Relaxed structures from a DFT study of the aqueous oxidation of the Ge-Ge bond of GeH(GeH3)(OH)-GeH3 (a cluster model of germanium) by HO2⁻; 3 further explicit waters

They can include metastable forms and fragments. Learned potentials proposed many of the starting structures.

The reactants' complex (3 Ge, 15 H and 6 O atoms, charge -1, singlet), relaxed in B3LYP-D4 in a continuum of water:
24
pbc="F F F"
O 0.924 0.437 0.495
Ge 0.612 0.688 -1.249
Ge -0.421 -1.327 -2.18
Ge -0.806 2.659 -1.555
O -2.154 0.202 1.246
O -1.104 0.911 1.948
O -1.497 -2.358 1.823
O 2.886 1.851 1.501
O 1.093 -2.067 1.127
H -0.274 0.743 1.344
H 1.977 0.936 -1.957
H -1.777 -1.622 -1.504
H 0.48 -2.568 -1.977
H -0.676 -1.181 -3.698
H -0.849 3.092 -3.038
H -0.277 3.857 -0.733
H -2.259 2.39 -1.106
H -1.975 -0.748 1.488
H -1.522 -2.551 2.772
H -0.528 -2.317 1.591
H 3.681 1.306 1.406
H 2.143 1.297 1.097
H 1.258 -2.548 0.302
H 1.063 -1.082 0.856

The products' complex (3 Ge, 15 H and 6 O atoms, charge -1, singlet), relaxed in B3LYP-D4 in a continuum of water:
24
pbc="F F F"
O 0.137 0.783 -1.653
Ge 1.101 0.564 -0.212
Ge 0.978 2.473 1.311
Ge 1.005 -1.582 2.237
O 0.344 -0.863 0.703
O -0.167 -1.172 -3.317
O -2.353 -0.151 0.966
O -2.272 1.617 -1.203
O -0.43 -2.846 -1.093
H 0.669 -1.294 -3.789
H 2.538 0.079 -0.542
H 1.77 3.677 0.758
H -0.491 2.903 1.498
H 1.559 2.11 2.695
H 0.676 -3.08 2.155
H 2.521 -1.318 2.267
H 0.288 -0.897 3.413
H -0.003 -0.391 -2.678
H -1.419 -0.452 0.915
H -2.419 0.503 0.234
H -1.309 1.327 -1.388
H -2.206 2.539 -0.914
H -0.35 -2.353 -1.941
H -0.167 -2.175 -0.422

An intermediate (3 Ge, 15 H and 6 O atoms, charge -1, singlet), relaxed in B3LYP-D4 in a continuum of water:
24
pbc="F F F"
O 1.825 -2.641 1.871
Ge 0.653 -1.577 0.78
Ge 1.835 -1.62 -1.354
Ge 0.738 0.519 2.031
O -0.958 -0.387 -0.443
O -1.799 -1.274 -1.234
O -2.714 1.087 0.868
O -1.724 3.308 -0.565
O -0.144 1.521 -2.051
H 2.699 -2.226 1.938
H -0.536 -2.537 0.97
H 2.953 -2.688 -1.384
H 2.493 -0.247 -1.624
H 0.881 -1.909 -2.537
H 2.051 0.585 2.846
H 0.695 1.753 1.106
H -0.436 0.641 3.031
H -1.189 -1.606 -1.916
H -2.052 0.488 0.402
H -2.434 1.084 1.796
H -2.124 2.617 0.008
H -1.105 2.791 -1.129
H 0.82 1.559 -1.961
H -0.427 0.76 -1.45
